Relaxed crystal structures

PrSF (P4/nmm), relaxed in r2SCAN:
{"group": "P4/nmm", "origin": 2, "cell": {"a": 3.987, "c": 6.961}, "sites": [["Pr", "2c", 0.25, 0.25, 0.2285], ["S", "2c", 0.25, 0.25, 0.6495], ["F", "2a", 0.75, 0.25, 0]]}

Pr4S5F2 (C2/m), relaxed in r2SCAN:
{"group": "C2/m", "cell": {"a": 16.122, "b": 4.159, "c": 9.376, "beta": 128.29}, "sites": [["Pr", "4i", 0.4073, 0, 0.2382], ["Pr", "4i", 0.1527, 0, 0.2406], ["S", "4i", 0.259, 0, 0.8522], ["S", "4i", 0.634, 0, 0.4153], ["S", "2c", 0, 0, 0.5], ["F", "4i", 0.959, 0, 0.0954]]}

LiPr2S2F3 (Immm), relaxed in r2SCAN:
{"group": "Immm", "cell": {"a": 3.973, "b": 3.864, "c": 17.031}, "sites": [["Pr", "4i", 0, 0, 0.155], ["S", "4i", 0, 0, 0.396], ["F", "4j", 0.5, 0, 0.2498], ["F", "2a", 0, 0, 0], ["Li", "2b", 0, 0.5, 0.5]]}

Pr2S3F (P2/m), relaxed in r2SCAN:
{"group": "P2/m", "cell": {"a": 6.401, "b": 5.516, "c": 7.325, "beta": 89.78}, "sites": [["Pr", "2m", 0.3034, 0, 0.2535], ["Pr", "2n", 0.7117, 0.5, 0.2431], ["S", "2m", 0.2708, 0, 0.6401], ["S", "2n", 0.7272, 0.5, 0.642], ["S", "2i", 0, 0.1909, 0], ["F", "2j", 0.5, 0.2532, 0]]}

PrSeS (P21/c), relaxed in r2SCAN:
{"group": "P2_1/c", "cell": {"a": 8.409, "b": 4.186, "c": 8.297, "beta": 89.99}, "sites": [["Pr", "4e", 0.2659, 0.2864, 0.3703], ["Se", "4e", 0.6325, 0.2595, 0.3751], ["S", "4e", 0.0025, 0.8493, 0.3958]]}

PrSeS (P21/c), relaxed in r2SCAN:
{"group": "P2_1/c", "cell": {"a": 9.383, "b": 4.183, "c": 8.29, "beta": 116.22}, "sites": [["Pr", "4e", 0.2661, 0.284, 0.5036], ["Se", "4e", 0.6323, 0.2422, 0.6916], ["S", "4e", 0.0025, 0.8489, 0.3971]]}

PrSeS (P21/c), relaxed in PBEsol:
{"group": "P2_1/c", "cell": {"a": 8.34, "b": 4.113, "c": 8.143, "beta": 90.32}, "sites": [["Pr", "4e", 0.2643, 0.2825, 0.3704], ["Se", "4e", 0.6309, 0.2564, 0.3761], ["S", "4e", 0.0015, 0.8429, 0.3934]]}
